Relaxed structures: amorphous As13Ge5Te82

A learned potential made each cell by melting and quenching, and DFT then relaxed it at 0 K.

A cell of the glass, with its volume free (As14Ge5Te85), relaxed in r2SCAN+rVV10:
104
Lattice="15.3635 0 0 0 15.3635 0 0 0 15.3635" pbc="T T T"
Te 1.784 4.671 0.019
Te 4.885 13.713 0.001
Te 14.845 6.433 0.236
Ge 12.267 0.563 0.25
Te 3.79 2.074 0.423
Te 7.713 5.205 0.559
Te 15.071 10.374 0.551
Te 2.449 12.306 0.643
As 1.616 8.461 0.765
Te 12.287 13.403 0.932
As 11.896 4.26 1.136
Te 7.893 8.117 1.067
Te 4.178 9.758 1.145
Te 0.022 2.97 1.569
Te 8.544 1.514 1.802
Te 3.85 6.106 1.8
As 12.567 2.064 2.161
Te 0.922 0.384 2.3
Te 12.182 7.98 2.265
Te 8.365 10.885 2.329
Te 6.449 12.918 2.402
Te 9.807 4.619 2.694
As 14.104 6.228 2.778
Te 4.209 3.457 2.856
Te 6.448 6.838 3.131
Te 10.602 0.962 3.582
As 10.141 7.109 3.639
Te 1.414 12.751 3.551
Te 0.626 7.783 3.799
Te 4.214 0.463 3.992
Te 12.506 10.854 4.233
Te 3.509 10 4.267
Te 12.949 13.581 4.47
Ge 4.019 12.732 4.616
Te 7.131 3.334 5.018
Te 5.912 8.85 5.09
Te 8.238 14.431 5.162
Te 9.975 10.545 5.298
Te 0.244 0.795 5.391
Ge 6.345 0.88 5.452
Te 3.82 6.151 5.805
Te 14.968 4.465 5.89
As 15.201 13.655 5.854
Te 11.17 6.481 6.002
Te 14.804 7.362 6.27
Ge 2.839 0.789 6.402
Te 11.737 3.022 6.555
Te 2.313 3.994 6.626
Te 6.655 11.901 7.012
Te 15.194 10.352 7.124
Te 2.753 13.445 7.102
Te 8.617 6.441 7.192
As 9.093 0.327 7.434
Te 11.711 0.321 7.351
Te 8.054 3.795 7.633
Te 2.481 9.745 7.947
Te 5.785 0.958 8.026
Te 10.167 9.888 8.093
Ge 5.135 13.769 8.12
Te 4.939 6.822 8.332
Te 13.595 4.059 8.417
Te 12.105 11.962 8.707
Te 14.781 13.493 8.852
Te 14.521 0.893 9.027
Te 8.824 13.712 9.118
Te 0.831 6.16 9.341
Te 6.058 10.343 9.276
Te 12.365 8.022 9.363
As 13.896 10.155 9.464
Te 4.529 4.518 9.738
Te 1.888 1.228 9.83
Te 2.013 9.656 10.616
Te 5.268 13.122 10.641
Te 11.597 3.237 10.742
Te 8.478 0.071 11.229
As 2.465 5.314 11.208
Te 14.211 6.827 11.205
Te 4.862 0.509 11.261
Te 8.214 10.374 11.295
Te 9.28 6.254 11.535
Te 8.521 3.491 11.564
Te 2.201 12.282 11.702
Te 11.232 0.113 11.904
Te 1.584 2.941 11.98
Te 14.808 12.64 12.306
Te 11.316 12.649 12.424
As 5.906 3.457 12.485
Te 6.84 7.788 12.549
As 12.77 3.668 13.042
Te 12.146 9.62 13.122
As 14.754 10.151 13.281
Te 6.817 11.675 13.347
Te 2.951 15.142 13.375
Te 13.834 1.163 13.594
Te 11.136 6.402 13.621
Te 4.6 9.656 13.614
Te 2.167 7.77 13.68
Te 5.512 5.633 13.949
As 10.638 3.781 14.353
Te 9.821 0.838 14.639
Te 6.306 1.851 14.611
As 10.178 12.905 14.794
Te 0.614 14.393 15.139
Te 10.47 10.308 15.35

A cell of the glass, with its volume free (As12Ge5Te80), relaxed in r2SCAN+rVV10:
97
Lattice="15.0645 0 0 0 15.0645 0 0 0 15.0645" pbc="T T T"
As 14.135 0.188 0.318
Te 14.389 4.786 0.28
Te 6.336 5.801 0.351
Te 8.894 3.559 0.497
Te 7.987 12.785 0.593
As 6.591 10.583 1.01
Te 4.87 2.415 1.109
Te 2.012 10.879 1.116
Ge 8.23 7.349 1.241
Te 12.928 13.111 1.203
Te 10.45 5.778 1.374
Te 4.511 7.619 1.42
Te 1.51 14.996 1.46
Te 2.525 3.787 1.668
Te 12.737 1.832 1.918
Te 10.173 11.038 2.127
Te 10.599 0.037 2.202
Te 0.548 8.695 2.349
Te 11.874 8.75 2.684
Te 4.832 13.79 2.961
Te 8.927 2.232 3.065
Ge 6.026 11.46 3.299
Te 0.811 12.535 3.366
Te 0.863 2.112 3.465
Te 6.22 4.54 3.588
Te 7.654 8.34 3.577
As 11.191 4.49 3.738
Ge 5.199 7.037 3.978
Te 2.429 5.622 4.112
Te 13.507 5.886 4.085
Te 13.778 0.22 4.676
Te 4.079 10.316 4.696
As 3.169 12.788 4.744
Te 0.273 10.103 4.804
Te 8.166 12.013 4.79
Te 3.431 1.554 5.134
As 9.57 5.662 5.23
Te 10.47 8.198 5.272
Te 9.731 0.996 5.855
Te 12.408 2.296 6.08
As 3.216 4.133 6.134
As 5.741 4.419 6.165
Te 12.561 11.872 6.151
Te 12.962 7.38 6.397
Te 5.997 1.841 6.62
Te 14.979 3.882 6.585
Te 2.593 7.146 6.615
Te 6.578 13.273 6.626
Te 0.011 13.863 6.735
As 2.134 0.378 7.288
Te 10.811 4.737 7.402
Te 6.673 9.155 7.417
As 9.026 2.736 7.708
Te 10.991 13.339 7.98
Te 0.565 6.232 8.397
Te 0.895 10.527 8.385
Te 12.751 9.905 8.471
Te 3.494 11.579 8.549
Te 1.211 2.384 8.594
Te 8.446 7.581 8.8
Te 6.957 11.669 8.889
Te 4.532 5.9 9.106
Te 4.594 0.278 9.208
Te 4.254 8.664 9.546
Te 10.571 1.761 9.622
As 11.927 11.974 10.011
Te 7.217 14.63 10.062
Te 1.425 8.457 10.326
Te 14.396 12.92 10.517
Te 3.057 13.479 10.648
Te 14.001 0.576 11.016
Te 13.371 8.363 10.979
Te 14.325 4.233 11.161
Te 9.683 3.788 11.253
Ge 7.544 7.3 11.282
Te 9.379 12.506 11.538
Te 5.637 5.434 11.58
Te 7.247 2.741 12.272
Te 1.784 3.766 12.39
Te 6.643 9.399 12.543
Te 1.641 0.603 12.618
As 7.252 13.752 12.604
Te 9.756 6.946 12.65
Te 13.745 10.384 12.823
Te 11.844 0.785 12.932
Te 2.72 6.408 13.053
Te 12.529 4.356 13.347
Te 4.262 1.832 13.503
Te 11.341 13.199 13.531
Te 3.056 9.739 13.675
Te 8.384 0.721 13.872
Ge 8.59 8.757 14.232
Te 1.328 13.186 14.219
Te 0.341 7.187 14.42
As 10.26 10.572 14.622
Te 4.772 11.759 14.562
Te 12.292 8.834 14.755

A cell of the glass, with its volume free (As14Ge5Te84), relaxed in r2SCAN+rVV10:
103
Lattice="15.3394 0 0 0 15.3394 0 0 0 15.3394" pbc="T T T"
Te 2.33 2.314 0.06
Te 3.85 7.497 0.125
Te 9.897 12.967 0.066
Te 1.948 13.512 0.302
Te 11.891 9.026 0.513
Te 0.113 9.692 0.633
Te 2.851 10.099 0.594
Te 9.031 5.825 0.883
Te 10.549 1.684 1.409
Te 14.194 1.998 1.555
Te 7.831 1.668 1.688
Te 12.487 13.12 1.695
Te 4.981 4.75 1.924
Te 7.523 13.346 2.127
Ge 7.521 4.216 2.306
Te 12.946 5.926 2.347
Te 8.853 7.883 2.722
Te 15.201 13.434 2.823
Te 4.151 0.871 3.089
As 0.002 0.592 3.536
As 13.889 3.765 3.544
Te 0.336 9.634 3.486
Te 4.994 13.603 3.466
Te 1.195 6.859 3.746
Te 4.788 10.207 3.669
As 11.876 2.559 4.35
As 10.115 6.223 4.32
Te 9.399 13.805 4.343
Te 5.184 7.539 4.36
Te 1.802 3.865 4.451
Te 13.108 8.943 4.457
Te 7.897 4.747 4.854
Te 12.301 11.577 4.914
Te 8.185 0.917 5.026
Te 9.446 10.709 5.316
Te 13.498 0.812 5.481
As 4.535 1.187 5.683
As 2.957 7.095 5.716
Te 6.476 10.643 5.915
Te 4.237 3.765 5.963
Te 15.059 12.579 6.236
Te 10.462 7.975 6.271
Te 13.596 5.69 6.41
As 2.296 9.375 6.452
Te 2.073 0.597 6.571
Te 11.617 3.756 6.743
Te 2.452 13.195 6.772
Te 0.498 4.202 6.949
Te 5.913 13.268 6.89
Te 11.326 14.159 6.994
Te 9.317 1.043 7.676
Te 7.561 7.389 7.699
Te 0.15 8.495 7.727
Te 7.436 3.441 8.032
Te 4.936 6.917 8.523
Te 3.915 9.483 8.546
Te 10.058 12.074 8.597
Te 5.368 0.386 8.93
Te 12.519 10.527 8.953
Te 14.364 12.491 8.977
Te 6.607 12.043 9.363
Te 2.181 2.423 9.503
Te 1.372 6.743 9.528
Te 13.681 0.822 9.581
Te 8.703 8.613 9.942
As 1.617 15.21 9.937
As 7.644 14.44 9.963
As 14.189 3.313 10.061
Te 12.79 7.023 10.181
Te 11.658 4.161 10.26
As 6.293 3.165 10.372
Te 10.843 1.296 10.532
As 3.889 14.237 10.489
Te 10.066 13.202 11.179
Ge 8.267 2.04 11.442
As 15.021 6.837 11.514
Te 2.963 4.159 11.616
Te 9.164 6.287 11.577
Te 5.669 8.809 11.729
Te 1.937 10.956 11.675
Te 6.553 5.475 11.771
Te 10.713 10.338 12.203
Te 5.128 11.455 12.434
Te 1.25 0.081 12.518
As 4.095 0.396 12.455
Te 7.048 15.165 12.476
Te 14.881 9.355 12.567
Te 14.286 2.996 12.743
Te 3.376 7.56 12.747
Te 13.766 12.527 13.033
Te 12.202 7.969 13.185
Ge 1.01 12.857 13.208
Te 8.945 3.55 13.492
Ge 1.242 3.921 13.59
Te 10.839 1.503 13.878
Te 4.494 14.224 14.603
Ge 10.016 10.48 14.749
Te 13.33 14.626 14.833
Te 4.813 3.354 14.861
Te 13.388 5.061 15.041
Te 0.689 6.096 14.993
Te 7.737 9.156 15.082
Te 6.191 11.42 15.076

A cell of the glass, with its volume free (As12Ge5Te80), relaxed in r2SCAN+rVV10:
97
Lattice="14.9941 0 0 0 14.9941 0 0 0 14.9941" pbc="T T T"
Te 8.137 14.524 0.04
Te 6.507 1.903 0.086
Te 9.188 9.942 0.362
Te 10.549 12.435 0.391
Te 12.6 0.661 0.477
Te 7.94 6.72 0.486
Te 13.754 10.447 0.567
Te 0.84 2.692 0.878
Te 10.113 5.044 0.865
Te 0.189 14.624 0.892
Te 1.562 5.492 1.186
Te 3.218 8.903 1.446
Te 4.341 0.776 1.549
Te 2.59 11.537 2.248
Te 8.258 2.664 2.435
Te 12.023 8.269 2.43
Te 13.167 3.596 2.533
As 5.397 8.258 2.797
Te 11.363 0.046 2.923
Te 6.596 4.755 3.418
Te 6.094 14.294 3.359
As 14.391 7.418 3.52
Te 6.076 10.655 3.622
Te 1.853 14.556 3.649
Te 10.297 6.429 3.656
As 0.641 10.54 3.658
Te 14.393 12.903 4.043
Te 2.997 3.519 4.147
Ge 11.91 2.156 4.358
Te 11.487 11.327 4.586
Te 13.859 5.202 4.735
Te 9.365 13.114 4.651
As 2.48 6.03 4.831
Te 9.645 3.517 4.943
As 5.426 2.983 4.995
Te 8.285 9.256 4.993
Te 4.882 7.059 5.134
Ge 4.142 13.895 5.057
Te 4.449 11.333 5.86
Te 14.107 8.326 5.999
Te 1.605 9.777 5.974
Te 10.597 7.691 6.38
Te 13.275 1.92 6.575
Te 13.1 12.273 6.641
Te 8.572 1.388 6.661
Te 8.119 11.612 6.83
Te 1.986 1.638 7
As 5.452 4.374 7.075
Te 8.099 6.916 7.313
Te 4.661 0.124 7.411
Te 1.814 5.842 7.391
Te 11.225 3.589 7.977
Ge 3.241 3.748 8.042
Ge 7.235 3.048 8.267
Te 7.272 14.022 8.44
Te 11.076 10.829 8.617
Te 0.552 13.299 8.763
Te 11.914 14.666 8.861
Te 12.669 5.745 8.97
Te 8.84 4.933 9.243
Te 4.537 8.626 9.225
Te 7.253 9.782 9.163
Te 3.203 12.442 9.208
As 0.82 0.872 9.33
Te 13.563 9.689 9.401
Te 14.923 4.504 10.004
Te 5.236 6.125 10.078
Te 1.476 8.507 10.135
As 3.022 0.825 10.436
Te 6.212 12.067 10.45
Te 6.553 1.913 10.574
Te 10.551 12.772 10.575
Te 12.025 1.728 10.697
Te 3.024 3.467 10.676
Ge 2.368 10.787 11.115
Te 10.15 7.787 11.548
Te 12.798 8.429 11.825
Te 13.586 12.567 12.021
Te 4.692 10.053 12.244
Te 8.475 2.839 12.336
Te 14.155 1.111 12.473
As 14.587 3.773 12.61
Te 2.739 6.83 12.579
Te 8.762 9.954 12.594
As 2.414 0.152 12.791
Te 12.082 4.441 12.818
Te 4.928 14.232 12.846
Te 6.707 6.298 12.871
Te 9.914 0.548 13.013
Te 1.167 12.146 13.07
As 12.099 10.99 13.595
As 0.45 6.401 13.992
Te 3.06 2.402 14.135
Te 0.765 9.037 14.102
Te 4.752 11.936 14.36
Te 4.483 5.786 14.614
Te 12.374 6.475 14.822

A cell of the glass, with its volume free (As14Ge5Te84), relaxed in r2SCAN+rVV10:
103
Lattice="15.4218 0 0 0 15.4218 0 0 0 15.4218" pbc="T T T"
Te 10.726 11.866 0.082
Te 15.21 13.634 0.103
Te 2.232 0.536 0.327
Te 4.103 2.715 0.328
Te 12.216 2.827 0.298
Te 14.717 9.849 0.279
Te 11.123 14.714 0.282
Te 5.33 8.777 0.356
Te 3.035 11.798 0.394
Te 2.04 6.453 0.451
As 10.413 6.526 0.452
As 7.54 10.197 0.732
Te 6.213 14.564 1.2
As 8.267 6.062 1.627
Te 14.811 5.854 1.691
Te 12.544 10.681 1.811
Te 9.111 1.755 1.941
As 3.769 5.319 2.089
Te 13.927 1.851 2.386
Te 13.69 14.51 2.36
Te 11.828 5.242 2.459
Te 8.455 8.558 2.552
Te 1.836 8.927 2.725
Te 6.897 2.946 3.107
Te 5.358 0.569 3.405
Te 4.233 7.655 3.667
Te 4.914 11.518 3.663
Te 0.434 12.619 3.712
Te 2.357 14.734 3.652
Te 1.941 4.308 3.76
Te 8.467 13.669 3.907
Te 10.122 11.476 4.006
Te 10.136 0.489 4.265
Te 11.486 7.461 4.321
Te 2.492 10.807 4.776
Te 14.403 9.993 4.855
Te 6.59 5.957 5.034
Te 13.838 4.159 5.314
Ge 2.803 6.199 5.401
Te 9.299 4.237 5.537
Te 14.193 7.123 5.722
Te 12.509 13.495 5.741
Te 6.931 10.902 5.894
Te 3.744 2.47 6.039
Te 3.354 13.874 6.133
Ge 4.646 4.94 6.392
As 9.921 6.646 6.36
Te 11.667 2.981 6.544
Te 0.27 1.155 6.658
Te 9.632 10.246 6.745
As 13 11.042 6.823
Te 7.087 13.915 6.893
Te 8.192 1.283 7.066
Te 1.354 7.385 7.082
As 0.993 14.088 7.304
Te 13.254 15.42 7.672
Te 5.697 9.577 7.947
As 11.568 5.945 8.118
Te 15.177 11.191 8.235
Te 10.443 13.857 8.377
Te 4.4 1.428 8.525
Te 5.596 5.895 8.585
Te 0.56 3.631 8.76
Te 8.434 8.896 9.005
Te 3.855 12.027 9.01
Te 11.463 8.475 9.076
Te 7.441 2.211 9.545
Te 6.282 13.376 9.567
Te 9.563 5.423 9.736
Te 1.854 13.947 9.806
Te 11.675 11.915 9.882
Ge 2.817 2.908 9.95
As 14.189 12.797 10.101
Te 14.095 1.605 10.509
Te 10.007 2.815 10.528
Te 2.149 8.933 10.48
Te 9.01 14.75 10.706
Te 4.321 4.961 10.908
Te 15.369 5.398 10.93
Te 14.53 8.771 11.51
As 13.262 3.909 11.579
Te 5.832 8.305 11.609
Te 11.787 7.939 11.774
As 3.399 7.342 12.042
Te 2.614 1.581 12.145
As 8.132 11.274 12.187
Te 12.422 0.188 12.328
Te 14.409 11.398 12.37
As 9.945 13.049 12.464
Te 5.049 13.987 12.707
Te 2.522 10.615 13.238
Ge 5.06 10.038 13.437
Te 14.933 0.101 13.577
Te 2.542 3.937 13.767
As 6.479 12.08 13.837
Te 10.243 4.766 13.916
Te 14.195 3.933 14.039
Te 8.958 9.441 13.997
Te 8.791 14.741 14.175
Te 7.928 3.432 14.63
Te 14.122 7.279 14.805
Te 6.557 5.999 15.053
Ge 4.049 14.127 15.188

A cell of the glass, with its volume free (As12Ge5Te80), relaxed in r2SCAN+rVV10:
97
Lattice="15.0294 0 0 0 15.0294 0 0 0 15.0294" pbc="T T T"
As 11.516 4.553 0.14
Te 1.529 8.167 0.296
Te 14.123 4.797 0.42
Te 3.228 5.377 0.362
Te 2.318 1.418 0.567
As 14.806 14.389 0.599
Te 7.462 11.846 1.042
As 4.708 3.212 1.051
Te 5.439 7.174 1.482
Te 3.706 14.222 1.614
Te 12.68 13.175 1.72
Te 6.787 4.829 1.865
As 1.338 11.19 1.989
Te 7.275 0.753 2.154
Te 13.807 10.718 2.362
Te 5.229 11.031 2.517
Te 13.854 2.476 2.591
Te 14.119 6.811 2.61
Te 11.34 7.318 2.574
Te 10.667 4.633 2.665
Te 7.985 8.117 2.866
Te 10.056 0.882 3.057
Ge 1.527 2.085 3.141
Te 2.106 4.738 3.066
Te 1.624 13.451 3.401
Te 10.515 11.249 3.636
Ge 7.013 10.185 4.431
Te 6.719 14.003 4.384
Te 6.027 2.718 4.551
Te 12.766 0.815 4.689
As 13.487 4.47 4.849
Te 2.949 10.151 5.083
As 9.396 14.358 5.106
Te 14.174 8.303 5.304
As 11.891 12.71 5.299
Te 5.279 8.313 5.446
Te 14.565 12.049 5.39
Te 7.838 6.685 5.56
Te 1.812 7.613 5.625
Te 0.895 4.247 5.732
Te 8.713 3.529 5.857
Te 4.314 4.505 5.937
Te 9.904 9.291 5.985
Te 3.443 14.94 6.064
As 6.028 0.683 6.367
As 13.155 2.701 6.565
Te 12.611 6.29 6.82
Te 0.154 14.327 6.901
Te 9.094 1.026 7.083
Te 4.676 11.761 7.233
Te 11.572 11.085 7.391
Te 11.049 3.922 7.602
Te 8.584 12.221 7.864
Te 2.636 1.468 8.246
As 4.841 4.855 8.445
Te 5.241 9.247 8.367
Te 7.174 6.118 8.514
Te 10.051 8.242 8.711
Te 6.278 13.327 9.034
Te 1.627 8.026 9.095
Te 11.691 14.346 9.095
Te 5.581 2.417 9.209
Te 1.263 5.271 9.378
Te 0.232 11.193 9.377
As 0.214 13.811 9.532
Te 8.363 10.125 9.849
Te 7.998 3.652 10.125
Te 2.695 14.596 10.236
Te 14.183 2.545 10.464
Te 8.467 0.75 10.808
Te 11.437 1.514 10.779
Te 4.534 10.641 10.889
Te 11.972 12.235 10.888
Te 13.295 5.67 10.969
Te 12.579 8.431 11.29
Te 10.566 4.96 11.519
Te 2.53 4.819 11.822
Te 4.932 6.265 11.794
Te 1.17 8.26 11.943
Ge 1.335 11.027 11.851
Te 9.522 12.065 12.14
Te 7.59 8.319 12.326
Ge 3.775 8.577 12.256
Te 0.052 2.1 13.026
Te 14.232 14.415 13.02
Ge 8.139 0.327 13.368
Te 5.58 14.801 13.531
Te 5.512 2.782 13.615
Te 9.507 6.747 13.557
Te 14.286 11.186 13.646
Te 6.269 11.815 13.575
Te 11.871 8.391 13.922
Te 9.899 13.729 14.417
Te 8.442 2.618 14.621
Te 3.716 9.709 14.629
Te 11.344 1.996 14.725
As 1.192 12.502 14.904
